Relaxed structures: P-6m2 GaSe(0001) on I4/mmm Bi2O2Se(101)

4 cells of GaSe(0001) on 2 of Bi2O2Se(101), with [1-210] along [010]; the film is strained by +3.3% and −1.5% in the plane and −0.4% along its normal. The learned potential PET-MAD placed the film on the substrate, for up to three pairs of terminations. DFT then relaxed up to 6 Å on each side of the interface, with the rest of the substrate held and the rest of the film rigid, and the same atoms of each slab alone.

The interface (24 Bi, 32 Ga, 24 O and 44 Se atoms), relaxed in r2SCAN+rVV10:
124
Lattice="3.8845 0 0 0 12.8263 0 0 0 67.2" pbc="T T F"
Bi 3.869 1.358 7.347
Bi 1.927 7.771 7.347
O 1.941 2.593 7.523
O 3.883 9.007 7.523
Se 0.006 5.836 8.447
Se 1.948 12.25 8.447
O 3.884 2.232 9.326
O 1.942 8.645 9.326
Bi 1.94 3.426 9.535
Bi 3.882 9.839 9.535
Bi 3.884 0.46 10.921
Bi 1.941 6.873 10.921
O 1.942 1.754 11.206
O 0 8.167 11.206
Se 0 4.706 12.127
Se 1.942 11.119 12.127
O 0 1.205 13.053
O 1.942 7.618 13.053
Bi 1.942 2.407 13.434
Bi 0 8.82 13.434
Bi 1.942 5.828 14.522
Bi 0 12.241 14.522
O 1.942 0.617 14.904
O 0 7.03 14.904
Se 0 3.529 15.829
Se 1.942 9.942 15.829
O 0 0.029 16.755
O 1.942 6.442 16.755
Bi 1.942 1.231 17.137
Bi 0 7.644 17.137
Bi 1.942 4.652 18.224
Bi 0 11.065 18.224
O 0 5.854 18.606
O 1.942 12.267 18.606
Se 0 2.353 19.531
Se 1.942 8.766 19.531
O 1.942 5.265 20.457
O 0 11.678 20.457
Bi 1.942 0.054 20.839
Bi 0 6.467 20.839
Bi 1.942 3.475 21.926
Bi 0 9.888 21.926
O 0 4.677 22.308
O 1.942 11.09 22.308
Se 3.884 1.149 23.188
Se 1.943 7.574 23.214
O 1.943 4.147 24.151
O 0.001 10.54 24.171
Bi 3.882 5.423 24.429
Bi 1.947 11.831 24.425
Bi 1.943 2.467 25.807
Bi 0.001 8.907 25.872
O 0 3.644 26.014
O 1.944 10.073 26.052
Se 3.882 0.06 26.926
Se 1.948 6.426 27.018
O 1.942 3.24 27.815
O 0.002 9.743 27.872
Bi 0.001 4.489 28.021
Bi 1.942 11.001 28.023
Se 0.311 0.054 31.15
Se 2.253 3.27 31.173
Se 0.315 6.476 31.158
Se 2.257 9.667 31.201
Ga 0.31 2.225 32.306
Ga 2.257 5.441 32.312
Ga 0.316 8.627 32.324
Ga 2.252 11.855 32.316
Ga 0.313 2.23 34.745
Ga 2.255 5.441 34.745
Ga 2.255 11.854 34.748
Ga 0.313 8.642 34.753
Se 0.313 0.063 35.888
Se 2.255 3.269 35.888
Se 0.313 6.476 35.888
Se 2.255 9.682 35.888
Se 0.317 2.217 39.154
Se 2.259 5.424 39.154
Se 0.317 8.63 39.154
Se 2.259 11.837 39.154
Ga 2.258 1.178 40.296
Ga 0.316 4.384 40.296
Ga 2.258 7.591 40.296
Ga 0.316 10.797 40.296
Ga 2.258 1.179 42.726
Ga 0.316 4.386 42.726
Ga 2.258 7.592 42.726
Ga 0.316 10.799 42.726
Se 0.316 2.219 43.869
Se 2.258 5.426 43.869
Se 0.316 8.632 43.869
Se 2.258 11.839 43.869
Se 0.315 0.061 47.134
Se 2.257 3.267 47.134
Se 0.315 6.474 47.134
Se 2.257 9.68 47.134
Ga 0.314 2.229 48.277
Ga 2.256 5.436 48.277
Ga 0.314 8.642 48.277
Ga 2.256 11.849 48.277
Ga 0.313 2.231 50.709
Ga 2.255 5.438 50.709
Ga 0.313 8.644 50.709
Ga 2.255 11.851 50.709
Se 0.313 0.063 51.853
Se 2.255 3.269 51.853
Se 0.313 6.476 51.853
Se 2.255 9.682 51.853
Se 0.317 2.217 55.119
Se 2.259 5.424 55.119
Se 0.317 8.63 55.119
Se 2.259 11.837 55.119
Ga 2.259 1.179 56.263
Ga 0.317 4.386 56.263
Ga 2.259 7.592 56.263
Ga 0.317 10.799 56.263
Ga 2.26 1.18 58.704
Ga 0.318 4.387 58.704
Ga 2.26 7.593 58.704
Ga 0.318 10.8 58.704
Se 0.319 2.219 59.849
Se 2.261 5.426 59.849
Se 0.319 8.632 59.849
Se 2.261 11.839 59.849

The strained slab of P-6m2 GaSe(0001) alone (32 Ga and 32 Se atoms), relaxed in r2SCAN+rVV10:
64
Lattice="3.8845 0 0 0 12.8263 0 0 0 43.2" pbc="T T F"
Se 0.313 0.096 7.252
Se 2.255 3.303 7.252
Se 0.313 6.509 7.252
Se 2.255 9.716 7.252
Ga 0.312 2.263 8.399
Ga 2.254 5.469 8.399
Ga 0.312 8.676 8.399
Ga 2.254 11.882 8.399
Ga 0.315 2.261 10.84
Ga 2.257 5.467 10.84
Ga 0.315 8.674 10.84
Ga 2.257 11.88 10.84
Se 0.315 0.093 11.986
Se 2.257 3.3 11.986
Se 0.315 6.506 11.986
Se 2.257 9.713 11.986
Se 0.319 2.248 15.252
Se 2.261 5.454 15.252
Se 0.319 8.661 15.252
Se 2.261 11.868 15.252
Ga 2.26 1.208 16.394
Ga 0.318 4.415 16.394
Ga 2.26 7.621 16.394
Ga 0.318 10.828 16.394
Ga 2.26 1.21 18.825
Ga 0.318 4.416 18.825
Ga 2.26 7.623 18.825
Ga 0.318 10.83 18.825
Se 0.318 2.25 19.968
Se 2.26 5.456 19.968
Se 0.318 8.663 19.968
Se 2.26 11.869 19.968
Se 0.316 0.091 23.233
Se 2.259 3.298 23.233
Se 0.316 6.505 23.233
Se 2.259 9.711 23.233
Ga 0.315 2.26 24.375
Ga 2.258 5.466 24.375
Ga 0.315 8.673 24.375
Ga 2.258 11.88 24.375
Ga 0.315 2.261 26.807
Ga 2.257 5.468 26.807
Ga 0.315 8.675 26.807
Ga 2.257 11.881 26.807
Se 0.315 0.093 27.951
Se 2.257 3.3 27.951
Se 0.315 6.506 27.951
Se 2.257 9.713 27.951
Se 0.319 2.248 31.217
Se 2.261 5.454 31.217
Se 0.319 8.661 31.217
Se 2.261 11.868 31.217
Ga 2.261 1.21 32.361
Ga 0.319 4.416 32.361
Ga 2.261 7.623 32.361
Ga 0.319 10.829 32.361
Ga 2.262 1.21 34.802
Ga 0.32 4.417 34.802
Ga 2.262 7.624 34.802
Ga 0.32 10.83 34.802
Se 0.321 2.25 35.948
Se 2.263 5.456 35.948
Se 0.321 8.663 35.948
Se 2.263 11.869 35.948

The interface (24 Bi, 32 Ga, 24 O and 44 Se atoms), relaxed in r2SCAN+rVV10:
124
Lattice="3.8845 0 0 0 12.8263 0 0 0 67.2" pbc="T T F"
Bi 3.869 1.358 7.348
Bi 1.927 7.771 7.348
O 1.941 2.593 7.524
O 3.883 9.007 7.524
Se 0.006 5.836 8.448
Se 1.948 12.25 8.448
O 3.884 2.232 9.327
O 1.942 8.645 9.327
Bi 1.94 3.426 9.537
Bi 3.882 9.839 9.537
Bi 3.884 0.46 10.923
Bi 1.941 6.873 10.923
O 1.942 1.754 11.207
O 0 8.167 11.207
Se 0 4.706 12.128
Se 1.942 11.119 12.128
O 0 1.205 13.054
O 1.942 7.618 13.054
Bi 1.942 2.407 13.436
Bi 0 8.82 13.436
Bi 1.942 5.828 14.523
Bi 0 12.241 14.523
O 1.942 0.617 14.905
O 0 7.03 14.905
Se 0 3.529 15.83
Se 1.942 9.942 15.83
O 0 0.029 16.756
O 1.942 6.442 16.756
Bi 1.942 1.231 17.138
Bi 0 7.644 17.138
Bi 1.942 4.652 18.225
Bi 0 11.065 18.225
O 0 5.854 18.607
O 1.942 12.267 18.607
Se 0 2.353 19.532
Se 1.942 8.766 19.532
O 1.942 5.265 20.458
O 0 11.678 20.458
Bi 1.942 0.054 20.84
Bi 0 6.467 20.84
Bi 1.942 3.475 21.927
Bi 0 9.888 21.927
O 0 4.677 22.309
O 1.942 11.09 22.309
Se 0 1.15 23.187
Se 1.941 7.576 23.216
O 1.941 4.149 24.151
O 3.884 10.54 24.172
Bi 0.002 5.424 24.43
Bi 1.941 11.833 24.424
Bi 1.941 2.467 25.807
Bi 0 8.909 25.873
O 3.884 3.645 26.015
O 1.942 10.075 26.053
Se 0.001 0.063 26.921
Se 1.937 6.424 27.022
O 1.94 3.235 27.815
O 3.883 9.746 27.874
Bi 3.882 4.486 28.023
Bi 1.943 11.005 28.021
Se 3.697 0.104 31.151
Se 1.756 3.321 31.176
Se 3.695 6.525 31.158
Se 1.752 9.716 31.21
Ga 3.698 2.274 32.308
Ga 1.753 5.493 32.314
Ga 3.694 8.673 32.328
Ga 1.755 11.907 32.318
Ga 3.696 2.279 34.747
Ga 1.754 5.491 34.747
Ga 3.696 8.69 34.757
Ga 1.754 11.903 34.751
Se 3.696 0.112 35.89
Se 1.754 3.318 35.89
Se 3.696 6.525 35.89
Se 1.754 9.732 35.89
Se 1.753 1.16 39.155
Se 3.695 4.367 39.155
Se 1.753 7.573 39.155
Se 3.695 10.78 39.155
Ga 3.694 0.122 40.297
Ga 1.752 3.329 40.297
Ga 3.694 6.535 40.297
Ga 1.752 9.742 40.297
Ga 3.693 0.124 42.729
Ga 1.751 3.33 42.729
Ga 3.693 6.537 42.729
Ga 1.751 9.743 42.729
Se 1.751 1.162 43.873
Se 3.693 4.369 43.873
Se 1.751 7.575 43.873
Se 3.693 10.782 43.873
Se 3.697 0.11 47.139
Se 1.755 3.317 47.139
Se 3.697 6.523 47.139
Se 1.755 9.73 47.139
Ga 3.696 2.277 48.281
Ga 1.754 5.484 48.281
Ga 3.696 8.69 48.281
Ga 1.754 11.897 48.281
Ga 3.696 2.279 50.712
Ga 1.754 5.485 50.712
Ga 3.696 8.692 50.712
Ga 1.754 11.898 50.712
Se 3.696 0.112 51.855
Se 1.754 3.318 51.855
Se 3.696 6.525 51.855
Se 1.754 9.732 51.855
Se 1.753 1.16 55.12
Se 3.695 4.367 55.12
Se 1.753 7.573 55.12
Se 3.695 10.78 55.12
Ga 3.695 0.122 56.263
Ga 1.753 3.329 56.263
Ga 3.695 6.535 56.263
Ga 1.753 9.742 56.263
Ga 3.696 0.121 58.704
Ga 1.753 3.328 58.704
Ga 3.696 6.534 58.704
Ga 1.753 9.741 58.704
Se 1.754 1.161 59.85
Se 3.697 4.367 59.85
Se 1.754 7.574 59.85
Se 3.697 10.78 59.85

The strained slab of P-6m2 GaSe(0001) alone (32 Ga and 32 Se atoms), relaxed in r2SCAN+rVV10:
64
Lattice="3.8845 0 0 0 12.8263 0 0 0 43.2" pbc="T T F"
Se 3.695 0.146 7.253
Se 1.753 3.353 7.253
Se 3.695 6.559 7.253
Se 1.753 9.766 7.253
Ga 3.694 2.313 8.399
Ga 1.751 5.52 8.399
Ga 3.694 8.726 8.399
Ga 1.751 11.933 8.399
Ga 3.696 2.31 10.84
Ga 1.754 5.516 10.84
Ga 3.696 8.723 10.84
Ga 1.754 11.929 10.84
Se 3.696 0.142 11.986
Se 1.754 3.349 11.986
Se 3.696 6.555 11.986
Se 1.754 9.762 11.986
Se 1.752 1.191 15.251
Se 3.695 4.397 15.251
Se 1.752 7.604 15.251
Se 3.695 10.81 15.251
Ga 3.694 0.153 16.394
Ga 1.751 3.359 16.394
Ga 3.694 6.566 16.394
Ga 1.751 9.772 16.394
Ga 3.693 0.154 18.825
Ga 1.751 3.361 18.825
Ga 3.693 6.567 18.825
Ga 1.751 9.774 18.825
Se 1.751 1.192 19.97
Se 3.693 4.399 19.97
Se 1.751 7.606 19.97
Se 3.693 10.812 19.97
Se 3.697 0.141 23.236
Se 1.755 3.347 23.236
Se 3.697 6.554 23.236
Se 1.755 9.76 23.236
Ga 3.696 2.308 24.378
Ga 1.754 5.514 24.378
Ga 3.696 8.721 24.378
Ga 1.754 11.927 24.378
Ga 3.696 2.309 26.808
Ga 1.754 5.516 26.808
Ga 3.696 8.722 26.808
Ga 1.754 11.929 26.808
Se 3.696 0.142 27.951
Se 1.754 3.349 27.951
Se 3.696 6.555 27.951
Se 1.754 9.762 27.951
Se 1.752 1.191 31.216
Se 3.695 4.397 31.216
Se 1.752 7.604 31.216
Se 3.695 10.81 31.216
Ga 3.695 0.153 32.359
Ga 1.752 3.359 32.359
Ga 3.695 6.566 32.359
Ga 1.752 9.773 32.359
Ga 3.695 0.152 34.801
Ga 1.753 3.358 34.801
Ga 3.695 6.565 34.801
Ga 1.753 9.772 34.801
Se 1.754 1.191 35.947
Se 3.696 4.398 35.947
Se 1.754 7.604 35.947
Se 3.696 10.811 35.947
